Relaxed surfaces of TaS2Cl2 (C2/m)

Miller indices refer to the conventional cell with roughly a = 6.3 Å, b = 11.1 Å, c = 6.8 Å, beta = 110.9°. A slab's termination, or an adsorbate's site, needn't be the most stable one. Unless it was free, the lattice is the bulk crystal's, which may come from another functional.

A (001) slab (8 Cl, 8 S and 4 Ta atoms), relaxed in r2SCAN+D4:
20
Lattice="6.2401 0 0 3.12 5.5488 0 0 0 25.293" pbc="T T F"
S 3.708 0 7.442
Cl 5.799 2.315 8.043
Cl 2.679 3.234 8.043
S 2.051 0 8.603
Ta 3.878 1.422 9.478
Ta 6.998 4.127 9.478
S 5.703 0 10.358
Cl 1.955 2.321 10.91
Cl 5.075 3.228 10.91
S 4.044 0 11.514
S 1.337 0 13.78
Cl 3.426 2.321 14.383
Cl 6.546 3.228 14.383
S 5.918 0 14.935
Ta 1.503 1.422 15.815
Ta 4.623 4.127 15.815
S 3.33 0 16.69
Cl 5.822 2.315 17.25
Cl 2.702 3.234 17.25
S 1.673 0 17.851
